Relaxed point defects in SmBiOS2 (P4/nmm)

Each is one defect in a periodic cell, named by the atoms that it adds and removes. Nearby atoms may have rearranged, and its site needn't be the most stable one. Unless it was free, the lattice is the bulk crystal's, which may come from another functional.

One interstitial Bi atom (Bi17O16S32Sm16, charge +3), loosely relaxed in r2SCAN+rVV10:
81
Lattice="7.902 7.902 0 -7.902 7.902 0 0 0 13.9389" pbc="T T T"
Sm 0.752 0.978 0.585
Sm -2.979 4.932 1.116
Sm 0.942 4.946 1.089
Sm 4.923 4.943 1.114
Sm -2.968 8.888 1.133
Sm 0.971 8.889 1.137
Sm 4.884 8.887 1.065
Sm 0.941 12.831 1.087
S 3 6.893 2.55
S 3 10.885 2.549
S -0.827 2.888 2.63
S -0.961 6.892 2.583
S -0.959 10.888 2.582
S -0.831 14.895 2.621
S -4.747 6.892 2.891
S -4.731 10.901 2.904
Bi -6.336 8.91 3.345
Bi 3.012 6.942 5.04
Bi 3.011 10.839 5.04
Bi -0.866 6.929 5.072
Bi -0.865 10.852 5.07
Bi -0.956 2.996 5.194
Bi -0.95 14.791 5.181
S 1.078 8.891 5.421
S 5.065 8.891 5.399
S -2.821 4.879 5.505
S 1.115 4.923 5.462
S -2.815 12.908 5.512
S 1.112 12.857 5.458
Bi -4.677 6.752 5.584
S -2.859 8.89 5.584
Bi -4.671 11.034 5.605
S -6.703 8.896 5.867
S -0.945 6.912 8.413
S 3.003 6.9 8.381
S -0.945 10.867 8.412
S 3.004 10.879 8.378
S -0.929 2.947 8.452
S -4.872 6.908 8.509
S -4.869 10.873 8.516
S -0.929 14.834 8.453
Bi 4.876 8.89 8.733
Bi -2.952 4.906 8.816
Bi 0.969 4.986 8.79
Bi 4.954 4.972 8.819
Bi 0.992 8.89 8.81
Bi 0.971 12.792 8.786
Bi 0.948 0.987 8.925
Bi -2.894 8.888 8.851
S 4.844 8.889 11.225
S 4.879 4.905 11.311
S -3.021 4.968 11.309
S 0.957 4.97 11.284
S -2.985 8.887 11.346
S 0.951 8.888 11.303
S 0.957 12.804 11.279
S 0.965 0.987 11.376
Sm -1.113 3.062 12.566
Sm 6.787 6.81 12.562
Sm 2.967 2.987 12.691
Sm -4.931 6.887 12.689
Sm -1.017 6.936 12.72
Sm 2.913 6.906 12.707
Sm -1.018 10.839 12.719
Sm 2.914 10.871 12.706
O 6.71 8.887 13.615
O 0.904 3.037 13.743
O 0.904 14.732 13.732
O 2.938 4.917 13.921
O -1.036 4.951 13.88
O -2.997 6.917 13.928
O 0.959 6.913 13.899
O 4.901 6.885 13.874
O -4.973 8.887 13.897
O -1.007 8.888 13.923
O 2.933 8.888 13.878
O -2.999 10.859 13.928
O 0.959 10.863 13.898
O 4.902 10.891 13.877
O -1.037 12.824 13.877
O 2.94 12.859 13.921

One interstitial Bi atom (Bi17O16S32Sm16, charge +4, atomic moments summing to 0.7 μB), loosely relaxed in r2SCAN+rVV10:
81
Lattice="7.902 7.902 0 -7.902 7.902 0 0 0 13.9389" pbc="T T T"
O 2.964 4.978 0.016
O -4.94 8.946 0.039
O 2.962 8.946 0.021
Sm 0.87 1.104 0.983
Sm -2.91 4.964 1.048
Sm -2.856 8.999 1.007
Sm 0.933 12.867 1.048
Sm 0.951 5.012 1.107
Sm 4.972 5.011 1.111
Sm 0.953 8.92 1.102
Sm 4.972 8.925 1.098
S -0.989 3.006 2.537
S -0.986 10.911 2.546
S -1.119 6.961 2.583
S 2.972 7.012 2.554
S -0.814 14.883 2.602
S -4.957 10.704 2.812
S 2.971 11.161 2.819
S -4.938 5.334 3.118
Bi -5.012 8.217 3.62
Bi -0.92 2.92 5.027
Bi 2.963 6.985 5.044
Bi -1.062 10.81 5.035
Bi -1.012 6.897 5.085
Bi -0.964 14.786 5.103
S 1.027 4.988 5.389
S 4.915 4.966 5.388
S -3.111 8.778 5.4
S 1.014 8.957 5.427
S 4.944 8.962 5.428
S -6.789 8.789 5.48
Bi 2.963 10.775 5.503
Bi 2.961 3.217 5.553
S -2.683 4.863 5.726
S 0.72 12.745 5.729
Bi -4.936 6.261 6.029
S 2.953 3.03 8.436
S -1.015 6.967 8.446
S 2.955 6.956 8.377
S -0.965 2.972 8.468
S 6.926 6.961 8.456
S -1.029 10.874 8.466
S 2.958 10.901 8.464
S -4.947 6.911 8.664
Bi 0.987 5.024 8.801
Bi 4.931 5.02 8.805
Bi 0.99 8.901 8.812
Bi 4.929 8.901 8.811
Bi 0.946 1.037 8.862
Bi -2.866 4.917 8.913
Bi -2.929 8.938 8.852
Bi 0.884 12.817 8.914
S 1.003 1.041 11.334
S 1.011 4.998 11.289
S 4.909 4.992 11.294
S -2.982 8.942 11.327
S 1.006 8.927 11.298
S 4.91 8.928 11.296
S -2.967 4.98 11.382
S 0.982 12.877 11.386
Sm -1.011 3.035 12.626
Sm 6.898 6.949 12.648
Sm -0.973 10.932 12.639
Sm 2.964 3.036 12.722
Sm -4.94 6.964 12.745
Sm -0.978 6.954 12.654
Sm 2.962 6.965 12.738
Sm 2.959 10.896 12.726
O -1.026 1.041 13.793
O 0.965 3.052 13.845
O -0.962 4.993 13.839
O -0.961 8.942 13.808
O -1.02 12.894 13.843
O -2.953 2.988 13.881
O -4.942 4.979 13.909
O -6.928 6.975 13.898
O -2.957 6.976 13.905
O 0.972 6.963 13.888
O 4.954 6.962 13.892
O -2.946 10.946 13.861
O 0.972 10.887 13.887

One interstitial Bi atom (Bi17O16S32Sm16, charge +2, atomic moments summing to 0.7 μB), loosely relaxed in r2SCAN+rVV10:
81
Lattice="7.902 7.902 0 -7.902 7.902 0 0 0 13.9389" pbc="T T T"
Sm 0.792 0.979 0.598
Sm -2.975 4.935 1.12
Sm 0.95 4.943 1.1
Sm 4.927 4.941 1.119
Sm -2.971 8.889 1.131
Sm 0.973 8.889 1.143
Sm 4.898 8.888 1.079
Sm 0.95 12.833 1.098
S 3.001 6.893 2.549
S 3.001 10.886 2.549
S -0.827 2.877 2.622
S -0.967 6.887 2.577
S -0.966 10.892 2.575
S -0.825 14.908 2.616
S -4.778 6.904 2.843
S -4.764 10.893 2.852
Bi -6.391 8.911 3.424
Bi 2.996 6.941 5.048
Bi 2.995 10.839 5.047
Bi -0.902 6.924 5.078
Bi -0.903 10.857 5.077
Bi -0.955 2.972 5.207
Bi -0.952 14.81 5.198
S 1.065 8.89 5.431
S 5.033 8.891 5.41
S -2.818 4.878 5.511
S 1.062 4.953 5.456
S 1.061 12.828 5.453
S -2.816 12.905 5.515
Bi -4.715 6.766 5.556
S -2.922 8.89 5.575
Bi -4.71 11.016 5.573
S -6.699 8.887 5.981
S -0.936 6.921 8.414
S 3.02 6.905 8.384
S -0.936 10.858 8.413
S 3.02 10.874 8.383
S -0.911 2.948 8.454
S -4.859 6.894 8.509
S -4.858 10.885 8.512
S -0.91 14.831 8.455
Bi 4.889 8.89 8.732
Bi -2.946 4.907 8.801
Bi 0.975 4.982 8.773
Bi 4.959 4.97 8.802
Bi -2.904 8.889 8.823
Bi 0.994 8.89 8.799
Bi 0.975 12.796 8.77
Bi 0.97 0.988 8.934
S 4.852 8.889 11.229
S 4.891 4.914 11.305
S -3.009 4.959 11.304
S 0.96 4.969 11.272
S -2.977 8.888 11.325
S 0.956 8.889 11.299
S 0.961 12.806 11.268
S 0.955 0.987 11.396
Sm -1.1 3.056 12.58
Sm 6.799 6.818 12.575
Sm 2.977 2.992 12.68
Sm -4.922 6.881 12.677
Sm -1.01 6.934 12.718
Sm 2.921 6.907 12.709
Sm -1.01 10.843 12.718
Sm 2.922 10.869 12.71
O 6.732 8.887 13.64
O 0.921 3.04 13.745
O 0.922 14.73 13.736
O 2.944 4.921 13.917
O -1.028 4.95 13.883
O -2.99 6.914 13.918
O 0.964 6.913 13.899
O 4.907 6.889 13.878
O -4.95 8.887 13.867
O -1.003 8.889 13.919
O 2.939 8.888 13.883
O -2.991 10.863 13.918
O 0.964 10.864 13.897
O 4.908 10.888 13.88
O -1.029 12.827 13.881
O 2.946 12.856 13.916

O in place of one Sm atom (Bi16O17S32Sm15, charge -1), loosely relaxed in r2SCAN+rVV10:
80
Lattice="7.902 7.902 0 -7.902 7.902 0 0 0 13.9389" pbc="T T T"
O -1.02 4.951 0.007
O 2.994 4.977 0.023
O -2.952 6.884 0.005
O 0.98 6.904 0.023
O -1 8.883 0.024
O 4.986 10.793 0.018
O -2.929 10.896 0.023
O 2.892 12.888 0.017
O 2.965 8.884 0.058
O 0.981 10.87 0.056
O 0.496 0.497 0.476
Sm -2.972 4.933 1.191
Sm 0.989 4.871 1.178
Sm 4.947 4.947 1.182
Sm -3.031 8.891 1.179
Sm 0.964 8.869 1.216
Sm 4.946 8.855 1.24
Sm 0.951 12.852 1.236
S -1.078 3 2.591
S 3.038 3.047 2.59
S -4.91 6.826 2.588
S 6.809 6.811 2.634
S -0.993 6.914 2.612
S 2.968 6.957 2.616
S 2.938 10.847 2.616
S -0.952 10.876 2.615
Bi -0.993 2.968 5.061
Bi 2.954 2.967 5.053
Bi -4.95 6.923 5.056
Bi -1.006 6.913 5.109
Bi 2.961 6.922 5.122
Bi 6.905 6.917 5.1
Bi -0.996 10.876 5.119
Bi 2.963 10.878 5.123
S 0.985 0.993 5.449
S 0.99 4.955 5.442
S -2.959 8.899 5.443
S 0.993 8.899 5.504
S 4.936 8.896 5.509
S 0.989 12.84 5.506
S -2.962 4.948 5.566
S 4.938 4.943 5.584
S -1.027 2.97 8.505
S 2.932 2.973 8.485
S -4.971 6.912 8.501
S -1.02 6.922 8.457
S 2.931 6.93 8.474
S -1.019 10.874 8.476
S 2.928 10.871 8.495
S 6.872 6.914 8.563
Bi -2.952 4.95 8.844
Bi 4.932 4.933 8.796
Bi 0.994 4.96 8.799
Bi -6.896 8.905 8.804
Bi -2.945 8.895 8.796
Bi 1 8.898 8.846
Bi 4.959 8.905 8.84
Bi 1.006 12.857 8.838
S 0.979 0.983 11.299
S 4.896 4.9 11.322
S 0.975 4.996 11.294
S -2.911 8.882 11.293
S -2.972 4.932 11.358
S 1.009 8.915 11.361
S 4.93 8.897 11.36
S 0.989 12.835 11.358
Sm 6.79 6.797 12.554
Sm -0.914 3.016 12.747
Sm -4.886 6.989 12.744
Sm 2.937 2.938 12.801
Sm -0.989 6.913 12.787
Sm 2.937 6.913 12.789
Sm -0.99 10.842 12.792
Sm 2.961 10.864 12.828
O 0.976 3.136 13.785
O -4.766 8.878 13.784
O 4.966 6.951 13.898
O 7.059 8.74 13.885
O -0.956 12.871 13.897
O 0.83 14.954 13.873

O in place of one Sm atom (Bi16O17S32Sm15, charge -3), loosely relaxed in r2SCAN+rVV10:
80
Lattice="7.902 7.902 0 -7.902 7.902 0 0 0 13.9389" pbc="T T T"
O -0.999 8.885 0.045
O -1.016 4.923 0.071
O 2.984 4.951 0.084
O -2.928 6.878 0.082
O 0.968 6.887 0.08
O 4.888 6.907 0.102
O 2.926 8.886 0.089
O 6.732 8.89 0.091
O -2.928 10.893 0.082
O 0.968 10.883 0.082
O 4.887 10.866 0.099
O -1.016 12.846 0.074
O 2.981 12.82 0.088
Sm 0.977 4.82 1.188
Sm -3.027 8.885 1.205
Sm 0.959 8.885 1.23
Sm 0.974 12.949 1.197
Sm -2.959 4.922 1.258
Sm 4.941 4.947 1.26
Sm 4.941 8.887 1.286
S -4.882 6.859 2.62
S -4.886 10.91 2.618
S -1.052 3.014 2.676
S -0.968 6.922 2.67
S 2.919 6.921 2.685
S 6.847 6.856 2.678
S -0.97 10.847 2.672
S 2.92 10.85 2.688
Bi -0.994 2.971 5.128
Bi -4.927 6.897 5.07
Bi -4.925 10.874 5.069
Bi -0.993 14.8 5.128
Bi -0.981 6.906 5.152
Bi 2.963 6.911 5.167
Bi -0.98 10.865 5.153
Bi 2.961 10.859 5.169
S -6.865 8.886 5.421
S 1.022 4.938 5.517
S -2.929 8.886 5.484
S 4.967 8.886 5.543
S 1.023 12.833 5.519
S -2.927 4.936 5.605
S 1.021 8.885 5.575
S -2.927 12.835 5.606
S -4.889 6.903 8.397
S -4.891 10.87 8.402
S -0.962 6.903 8.502
S 2.988 6.922 8.496
Bi -6.785 8.888 8.533
S -0.963 10.873 8.505
S 2.99 10.854 8.498
S -0.948 2.952 8.613
S -0.95 14.82 8.605
Bi -2.898 8.888 8.834
Bi -2.894 4.911 8.903
Bi 1.041 4.944 8.876
Bi 1.027 8.889 8.92
Bi 4.984 8.887 8.94
Bi 1.04 12.835 8.877
Bi -2.894 12.866 8.903
S -6.45 8.887 11.105
S 1.019 4.965 11.344
S -2.964 8.886 11.313
S 1.017 12.811 11.349
S -2.953 4.923 11.389
S 0.941 8.888 11.405
S 4.718 8.888 11.4
S -2.948 12.854 11.39
O -0.145 0.972 11.469
Sm -0.986 2.829 12.871
Sm -4.938 6.923 12.861
Sm -0.997 6.872 12.854
Sm 2.953 6.902 12.872
Sm 6.92 7.041 12.88
Sm -4.935 10.848 12.854
Sm -0.997 10.898 12.857
Sm 2.951 10.87 12.873
O 0.995 3.089 13.791
O -4.755 8.887 13.829
O 0.996 14.688 13.808

O in place of one Sm atom (Bi16O17S32Sm15, charge -2, atomic moments summing to 0.7 μB), loosely relaxed in r2SCAN+rVV10:
80
Lattice="7.902 7.902 0 -7.902 7.902 0 0 0 13.9389" pbc="T T T"
O 6.742 8.883 0.027
O -4.91 4.921 0.091
O -1.015 4.948 0.098
O 2.987 4.971 0.12
O -2.936 6.882 0.088
O 0.975 6.905 0.093
O 4.903 6.899 0.106
O -0.997 8.891 0.065
O 2.942 8.89 0.106
O -2.927 10.9 0.102
O 0.975 10.881 0.084
O 4.899 10.881 0.115
O -1.015 12.847 0.078
Sm 0.977 4.846 1.229
Sm -3.042 8.889 1.206
Sm 0.98 12.954 1.197
Sm -2.96 4.932 1.278
Sm 4.948 4.951 1.279
Sm 0.966 8.893 1.252
Sm 4.975 8.888 1.283
S -4.911 6.886 2.6
S -4.912 10.889 2.632
S -1.033 2.998 2.666
S -0.995 6.915 2.683
S 2.944 6.909 2.701
S 6.874 6.88 2.662
S -0.991 10.869 2.681
S 2.941 10.873 2.692
Bi -4.904 6.871 5.045
Bi -1.028 2.993 5.109
Bi -4.906 10.893 5.077
Bi -1.03 14.772 5.105
Bi -0.985 6.912 5.167
Bi 2.948 6.915 5.183
Bi -0.983 10.856 5.163
Bi 2.95 10.856 5.174
S 1.012 4.928 5.509
S -6.88 8.872 5.487
S -2.945 8.884 5.475
S 4.965 8.882 5.523
S 1.012 12.84 5.499
S -2.937 4.934 5.552
S 1.011 8.883 5.553
S -2.941 12.827 5.562
Bi -6.833 8.807 8.305
S -4.898 6.881 8.358
S -0.963 6.888 8.513
S 2.976 6.898 8.523
S -4.92 10.838 8.493
S 2.981 10.849 8.508
S -0.967 10.863 8.522
S -0.954 2.924 8.608
S -0.947 14.823 8.635
Bi -2.904 8.86 8.83
Bi -2.898 4.885 8.895
Bi 1.022 4.919 8.886
Bi 1.013 8.872 8.924
Bi 4.953 8.878 8.929
Bi -2.926 12.825 8.897
Bi 1.032 12.812 8.865
S -6.41 9.053 11.041
S -2.967 8.867 11.317
S 1.029 12.843 11.345
S -2.949 4.916 11.381
S 4.937 4.938 11.384
S 1.009 4.953 11.368
S 0.965 8.887 11.417
S 4.779 8.893 11.402
O -0.007 1.02 11.452
Sm -0.981 2.888 12.902
Sm 2.97 2.986 12.89
Sm -4.918 6.904 12.857
Sm -0.988 6.891 12.866
Sm 2.958 6.912 12.887
Sm 6.909 6.994 12.865
Sm -0.993 10.89 12.865
Sm 2.962 10.866 12.882
O 0.997 3.097 13.839
O -4.776 8.884 13.8
O 0.997 14.689 13.78

O in place of one Bi atom (Bi15O17S32Sm16, charge +1), loosely relaxed in r2SCAN+rVV10:
80
Lattice="7.902 7.902 0 -7.902 7.902 0 0 0 13.9389" pbc="T T T"
O 2.959 4.942 0.021
O -1.008 4.955 0.031
O -2.971 6.908 0.017
O 0.981 6.907 -0.001
O 4.92 6.903 0.028
O -2.971 10.873 0.016
O 0.981 10.874 -0.001
O 4.919 10.878 0.03
O -1.008 12.827 0.029
O 2.959 12.839 0.021
Sm 0.98 0.988 1.155
Sm -2.978 4.946 1.234
Sm 0.977 4.929 1.189
Sm 4.925 4.933 1.233
Sm -2.988 8.891 1.179
Sm 0.975 8.89 1.181
Sm 4.932 8.89 1.189
Sm 0.976 12.853 1.187
S -0.984 2.954 2.622
S 2.947 2.952 2.601
S -4.955 6.926 2.6
S -0.989 6.923 2.616
S 2.953 6.919 2.614
S 6.918 6.923 2.62
S -0.988 10.858 2.615
S 2.952 10.862 2.615
Bi -0.951 2.945 5.138
Bi -4.944 6.934 5.127
Bi -0.98 6.918 5.127
Bi 2.98 6.912 5.123
Bi -4.945 10.844 5.129
Bi -0.98 10.86 5.126
Bi 2.981 10.866 5.124
Bi -0.951 14.832 5.138
S -2.897 4.94 5.473
S 1.052 4.948 5.475
S -2.905 8.889 5.478
S 1.055 8.889 5.493
S 5.015 8.888 5.501
S -2.898 12.835 5.472
S 1.053 12.829 5.474
S -6.856 8.887 5.556
S -4.825 6.836 8.424
S -4.831 10.934 8.422
S -0.937 2.988 8.546
S 3.066 6.888 8.483
S -0.908 6.952 8.498
S -0.906 10.827 8.496
S 3.069 10.887 8.485
S -0.935 14.785 8.522
Bi -2.936 4.919 8.81
Bi 0.988 4.862 8.808
Bi -3.094 8.889 8.809
Bi 0.981 8.889 8.818
Bi 4.997 8.885 8.791
Bi -2.935 12.855 8.806
Bi 0.983 12.917 8.807
O 0.35 1.016 9.487
S 0.621 1.005 11.006
S 0.979 4.883 11.323
S 4.928 4.928 11.329
S -2.976 4.951 11.332
S -3.074 8.89 11.325
S 0.999 8.889 11.328
S 5.037 8.889 11.308
S 0.978 12.898 11.322
Sm -1.041 3.011 12.788
Sm 2.992 3.005 12.769
Sm -4.909 6.874 12.769
Sm -1 6.914 12.772
Sm 2.954 6.907 12.774
Sm 6.862 6.87 12.785
Sm -1 10.867 12.771
Sm 2.953 10.872 12.774
O 0.976 2.954 13.886
O -6.926 6.926 13.883
O -4.965 8.89 13.872
O -1.005 8.89 13.935
O 2.958 8.89 13.931
O 6.905 8.891 13.9

O in place of one Bi atom (Bi15O17S32Sm16, charge -1, atomic moments summing to 1.4 μB), loosely relaxed in r2SCAN+rVV10:
80
Lattice="7.902 7.902 0 -7.902 7.902 0 0 0 13.9389" pbc="T T T"
O -2.972 2.972 0.024
O -0.996 4.951 0.027
O 2.972 4.95 0.027
O -2.952 6.904 0.024
O 4.927 6.903 0.024
O -2.954 10.873 0.025
O -0.998 12.826 0.024
O 2.974 12.826 0.024
Sm -2.963 4.937 1.235
Sm 0.988 4.929 1.186
Sm 4.938 4.937 1.235
Sm -6.914 8.886 1.166
Sm -2.975 8.888 1.18
Sm 0.988 8.89 1.16
Sm 4.951 8.888 1.179
Sm 0.988 12.849 1.177
S -0.983 2.955 2.605
S 2.957 2.956 2.605
S -4.948 6.917 2.603
S -0.98 6.925 2.615
S 2.954 6.925 2.615
S -0.979 10.852 2.613
S 2.953 10.852 2.613
S -0.98 14.82 2.603
Bi -1.003 6.912 5.142
Bi 2.957 6.912 5.142
Bi -1.002 10.863 5.14
Bi 2.957 10.862 5.139
Bi -0.978 2.945 5.153
Bi 2.934 2.945 5.154
Bi -4.969 6.929 5.152
Bi 6.925 6.93 5.151
S -2.95 4.937 5.409
S 1 4.94 5.43
S -2.953 8.887 5.427
S 4.954 8.887 5.43
S -2.948 12.837 5.409
S 1 12.835 5.43
S -6.902 8.888 5.452
S 1.003 8.887 5.46
S -1.006 2.996 8.371
S 2.973 3.002 8.363
S -4.937 6.888 8.363
S -0.997 14.795 8.369
S -1.009 6.931 8.463
S 2.963 6.929 8.464
S -1.005 10.851 8.462
S 2.96 10.853 8.462
Bi 0.995 4.812 8.775
Bi -2.963 4.947 8.753
Bi 4.944 4.944 8.753
Bi -3.106 8.892 8.772
Bi 0.994 8.893 8.797
Bi 5.091 8.893 8.773
Bi 0.995 12.97 8.771
O 0.994 1.06 9.694
S -6.922 8.866 11.205
S 0.988 4.837 11.32
S -2.962 4.942 11.322
S 4.937 4.938 11.323
S -3.081 8.891 11.317
S 0.988 8.89 11.333
S 5.055 8.891 11.317
S 0.988 12.938 11.316
Sm -1.035 3.015 12.777
Sm 3.011 3.014 12.778
Sm -4.886 6.859 12.774
Sm -0.993 6.907 12.754
Sm 2.968 6.906 12.753
Sm -0.995 10.869 12.752
Sm 2.971 10.869 12.752
Sm -1.04 14.76 12.774
O -0.974 0.986 13.886
O 0.987 2.954 13.896
O -6.914 6.924 13.882
O 0.988 6.905 13.926
O -4.952 8.888 13.887
O -0.998 8.889 13.925
O 2.974 8.889 13.924
O 0.988 10.873 13.923

O in place of one Bi atom (Bi15O17S32Sm16, charge -3), loosely relaxed in r2SCAN+rVV10:
80
Lattice="7.902 7.902 0 -7.902 7.902 0 0 0 13.9389" pbc="T T T"
O 2.947 4.937 0.015
O -0.996 4.962 0.03
O 0.979 6.914 0.002
O 2.954 8.889 0.017
O 0.979 10.864 0.003
O -0.997 12.815 0.032
O 2.948 12.84 0.015
O 0.99 2.958 0.064
O -6.913 6.919 0.058
O 4.908 6.907 0.059
O 4.91 10.871 0.057
O 6.911 8.887 0.155
Sm 0.976 4.95 1.206
Sm 4.921 4.922 1.203
Sm -2.98 4.954 1.202
Sm -2.987 8.889 1.153
Sm 0.971 8.889 1.171
Sm 4.908 8.889 1.237
Sm 0.977 12.829 1.204
Sm -6.908 8.889 1.271
S -1.04 3.042 2.607
S -4.898 6.886 2.626
S -0.995 6.948 2.627
S -0.994 10.832 2.627
S -4.896 10.893 2.627
S -1.039 14.737 2.613
S 2.941 6.928 2.652
S 2.94 10.851 2.651
S 0.964 0.99 4.927
Bi -0.993 2.97 5.139
Bi 6.91 6.909 5.146
Bi 2.933 2.957 5.183
Bi -4.969 6.921 5.182
Bi -1.002 6.923 5.162
Bi 2.98 6.916 5.196
Bi -1.002 10.857 5.162
Bi 2.98 10.865 5.195
S -2.968 4.971 5.424
S 0.997 4.969 5.407
S -2.983 8.89 5.446
S 4.979 8.891 5.448
S -2.965 12.812 5.43
S 0.996 12.812 5.413
S 1.013 8.889 5.458
S -0.951 3.295 8.138
S -0.942 14.497 8.169
S 2.88 2.921 8.373
S -5.026 6.961 8.377
S -1.015 6.982 8.44
S 3.076 6.986 8.425
S -1.013 10.799 8.441
S 3.077 10.791 8.428
Bi -2.987 5.012 8.74
Bi -2.983 12.775 8.744
Bi 1.105 4.916 8.791
Bi -3.062 8.889 8.796
Bi 1.179 8.888 8.804
Bi 1.107 12.857 8.795
Bi 5.955 8.898 9.085
O 0.15 1.038 9.825
S -2.947 4.924 11.319
S 0.986 4.908 11.343
S -3.011 8.889 11.334
S 1.032 8.887 11.34
S -2.949 12.852 11.321
S 0.989 12.859 11.346
S 0.719 0.982 11.374
S 5.028 8.887 11.467
Sm -1.003 6.897 12.745
Sm -1.004 10.88 12.746
Sm -0.995 2.935 12.836
Sm 2.927 2.978 12.751
Sm -4.971 6.896 12.75
Sm 2.966 6.908 12.767
Sm 6.903 6.937 12.837
Sm 2.966 10.868 12.767
O -2.983 6.918 13.927
O -4.983 8.888 13.916
O -1.002 8.889 13.922
O -2.984 10.86 13.928

O in place of one Bi atom (Bi15O17S32Sm16, charge -2, atomic moments summing to 0.7 μB), loosely relaxed in r2SCAN+rVV10:
80
Lattice="7.902 7.902 0 -7.902 7.902 0 0 0 13.9389" pbc="T T T"
O -4.944 4.943 0.019
O 2.958 4.933 0.018
O -0.998 4.951 0.032
O -2.965 6.911 0.006
O 0.983 6.905 0.003
O 2.96 8.889 0.01
O -2.966 10.867 0.006
O 0.983 10.874 0.003
O -0.998 12.828 0.032
O 4.907 6.906 0.056
O 6.902 8.89 0.105
O 4.907 10.873 0.057
Sm 0.981 4.93 1.19
Sm 4.925 4.926 1.226
Sm -2.976 4.951 1.227
Sm -6.907 8.889 1.236
Sm -2.976 8.889 1.165
Sm 0.976 8.889 1.171
Sm 4.911 8.889 1.237
Sm 0.981 12.848 1.19
S -1.028 3.021 2.607
S -4.904 6.886 2.617
S -0.982 6.937 2.625
S 2.946 6.922 2.644
S -0.982 10.842 2.625
S -4.904 10.893 2.617
S 2.946 10.857 2.644
S -1.028 14.758 2.608
S 0.986 0.989 4.95
Bi -0.979 2.973 5.145
Bi -0.979 14.808 5.146
Bi 2.943 2.953 5.17
Bi -4.959 6.925 5.17
Bi -0.991 6.918 5.155
Bi 2.982 6.918 5.179
Bi -0.991 10.862 5.154
Bi 2.982 10.862 5.178
S -2.952 4.964 5.435
S 1.018 4.959 5.425
S -2.955 8.891 5.444
S -2.952 12.817 5.436
S 1.018 12.822 5.425
S 1.02 8.891 5.47
S 4.995 8.891 5.464
S -0.968 3.213 8.251
S -0.966 14.573 8.255
S 2.893 2.929 8.414
S -5.012 6.954 8.415
S -1.012 6.969 8.473
S 3.068 6.986 8.474
S -1.012 10.814 8.473
S 3.068 10.797 8.474
Bi 1.09 4.892 8.8
Bi -2.972 5.009 8.759
Bi -3.065 8.89 8.811
Bi 1.139 8.891 8.816
Bi -2.97 12.775 8.758
Bi 1.09 12.888 8.799
Bi 5.606 8.892 8.952
O 0.143 0.998 9.767
S 0.74 0.983 11.226
S -2.95 4.932 11.327
S 0.984 4.859 11.346
S -3.007 8.89 11.347
S -2.95 12.847 11.327
S 0.985 12.919 11.345
S 1.021 8.889 11.352
S 5.03 8.89 11.419
Sm -1.034 2.959 12.832
Sm 2.983 2.99 12.759
Sm -4.918 6.886 12.759
Sm -0.996 6.9 12.75
Sm 2.962 6.906 12.767
Sm 6.868 6.918 12.831
Sm -0.996 10.879 12.75
Sm 2.963 10.872 12.767
O 0.989 2.94 13.935
O -6.913 6.937 13.934
O -4.963 8.889 13.903
O -0.996 8.889 13.927

S in place of one Sm atom (Bi16O16S33Sm15, charge +1), loosely relaxed in r2SCAN+rVV10:
80
Lattice="7.902 7.902 0 -7.902 7.902 0 0 0 13.9389" pbc="T T T"
O 0.986 6.901 0.064
O -1.003 8.887 0.07
O 2.976 8.887 0.069
O 0.986 10.874 0.062
S 0.987 0.988 0.505
Sm -2.967 4.936 1.181
Sm 0.985 4.914 1.238
Sm 4.935 4.934 1.18
Sm -2.984 8.887 1.245
Sm 4.958 8.887 1.243
Sm 0.985 12.865 1.235
Sm 0.987 8.888 1.253
S -1.073 3.042 2.589
S 3.042 3.041 2.587
S -4.859 6.83 2.589
S 6.829 6.829 2.588
S -0.991 6.912 2.61
S 2.96 6.911 2.609
S -0.992 10.86 2.61
S 2.961 10.861 2.609
Bi -0.993 2.96 5.072
Bi 2.959 2.96 5.07
Bi -4.942 6.909 5.072
Bi -1 6.905 5.134
Bi 2.965 6.905 5.132
Bi 6.908 6.908 5.072
Bi -1 10.866 5.133
Bi 2.965 10.866 5.132
S -6.904 8.884 5.409
S 0.999 4.942 5.486
S -2.951 8.885 5.489
S 1.002 8.885 5.495
S 4.948 8.885 5.49
S 0.999 12.829 5.486
S -2.95 4.936 5.59
S -2.951 12.834 5.588
S -1 2.967 8.508
S 2.963 2.969 8.506
S -4.94 6.902 8.51
S -0.994 6.913 8.516
S 2.955 6.913 8.518
S 6.902 6.904 8.511
S -0.994 10.859 8.514
S 2.955 10.859 8.516
Bi -6.911 8.889 8.709
Bi -2.957 4.933 8.808
Bi 0.991 4.927 8.832
Bi -2.967 8.889 8.837
Bi 0.99 8.889 8.845
Bi 4.956 8.889 8.835
Bi -2.957 12.834 8.808
Bi 0.992 12.84 8.831
S -6.913 8.887 11.214
S -2.965 4.936 11.352
S 0.986 4.933 11.369
S 4.936 4.936 11.352
S -2.976 8.886 11.372
S 0.986 8.885 11.381
S 4.951 8.885 11.371
S 0.986 12.84 11.368
Sm -1.024 3.007 12.651
Sm 2.996 3.006 12.651
Sm -4.907 6.865 12.652
Sm -1.022 14.767 12.653
Sm -0.974 6.932 12.802
Sm 2.946 6.931 12.802
Sm -0.974 10.841 12.801
Sm 2.946 10.841 12.801
O -0.66 0.984 13.867
O 0.984 2.672 13.898
O -0.946 4.899 13.929
O 2.916 4.898 13.928
O -3.014 6.964 13.929
O 4.985 6.962 13.929
O -6.916 7.192 13.897
O -5.275 8.887 13.867
O -3.014 10.808 13.928
O 4.986 10.811 13.928
O -0.948 12.873 13.928
O 2.918 12.874 13.927
